Relaxed structures: C2/m Ni3Sn4(001) on Fm-3m MgO(100)

1 cell of Ni3Sn4(001) on 3 of MgO(100), with [010] along [001]; the film is strained by +3.6% and +3.5% in the plane and −2.5% along its normal. The learned potential PET-MAD placed the film on the substrate, for up to three pairs of terminations. DFT then relaxed up to 6 Å on each side of the interface, with the rest of the substrate held and the rest of the film rigid, and the same atoms of each slab alone.

The interface (27 Mg, 9 Ni, 27 O and 12 Sn atoms), relaxed in r2SCAN+rVV10:
75
Lattice="2.9591 2.9591 0 -5.9181 2.9591 0 0 0 46.08" pbc="T T F"
O -1.482 1.479 7.124
O 1.477 1.479 7.124
Mg -2.962 2.959 7.14
Mg -0.003 2.959 7.14
Mg 2.956 2.959 7.14
O -1.482 4.438 7.124
Mg -1.482 1.479 9.228
Mg 1.477 1.479 9.228
O -2.962 2.958 9.247
O -0.003 2.958 9.247
O 2.956 2.958 9.247
Mg -1.482 4.439 9.228
O -1.481 1.479 11.34
O 1.478 1.479 11.34
Mg -2.961 2.959 11.322
Mg -0.002 2.959 11.322
Mg 2.957 2.959 11.322
O -1.481 4.438 11.34
O 0 0 13.422
Mg -1.479 1.48 13.422
Mg 1.48 1.48 13.422
O -2.959 2.959 13.422
O 0 2.959 13.422
Mg -1.479 4.439 13.422
Mg 0 0 15.515
O -1.479 1.48 15.515
O 1.48 1.48 15.515
Mg -2.959 2.959 15.515
Mg 0 2.959 15.515
O -1.479 4.439 15.515
O 0 0 17.607
Mg -1.479 1.48 17.607
Mg 1.48 1.48 17.607
O -2.959 2.959 17.607
O 0 2.959 17.607
Mg -1.479 4.439 17.607
Mg 0 0 19.708
O -1.479 1.48 19.707
O 1.48 1.48 19.706
Mg -2.958 2.958 19.709
Mg -0.001 2.96 19.709
O -1.48 4.439 19.709
O -0.001 0.001 21.805
Mg -1.479 1.479 21.806
O -2.95 2.95 21.817
O -0.008 2.968 21.815
Mg -4.434 4.435 21.801
Mg -1.483 4.443 21.813
O -4.429 4.43 23.834
O -1.49 1.49 23.932
Mg 0.034 2.925 23.908
Mg -2.978 2.978 23.939
Mg -0.01 0.01 23.954
O -1.485 4.444 23.968
Ni -1.486 1.48 26.1
Sn -1.13 4.091 26.468
Sn 1.135 1.818 26.75
Ni -3.104 3.108 27.669
Sn -1.375 1.373 28.633
Sn -2.025 4.987 29.319
Ni 1.217 1.743 29.371
Ni -0.59 0.58 30.98
Sn -0.341 3.292 31.092
Sn -3.886 3.885 31.703
Ni -2.181 2.192 32.631
Sn -0.476 0.504 33.557
Sn -1.06 4.054 34.165
Ni -3.768 3.807 34.278
Ni -2.59 5.583 35.868
Sn 0.66 2.329 36.041
Sn -2.918 2.952 36.523
Ni -1.174 1.205 37.578
Sn -2.445 5.432 38.564
Ni -2.765 2.795 38.936
Sn -0.194 3.185 38.974

The strained slab of C2/m Ni3Sn4(001) alone (9 Ni and 12 Sn atoms), relaxed in r2SCAN+rVV10:
21
Lattice="2.9591 2.9591 0 -5.9181 2.9591 0 0 0 25.92" pbc="T T F"
Ni -1.579 1.581 6.645
Sn -1.159 4.12 6.642
Sn 1.065 1.887 7.013
Ni -3.153 3.153 8.016
Sn -1.417 1.415 9.051
Sn -2.032 4.993 9.555
Ni 1.224 1.739 9.695
Ni -0.564 0.56 11.31
Sn -0.315 3.271 11.422
Sn -3.86 3.865 12.033
Ni -2.155 2.172 12.961
Sn -0.449 0.484 13.887
Sn -1.034 4.034 14.495
Ni -3.742 3.787 14.608
Ni -2.564 5.562 16.198
Sn 0.686 2.308 16.371
Sn -2.892 2.932 16.854
Ni -1.148 1.185 17.909
Sn -2.419 5.412 18.894
Ni -2.739 2.774 19.266
Sn -0.167 3.165 19.305
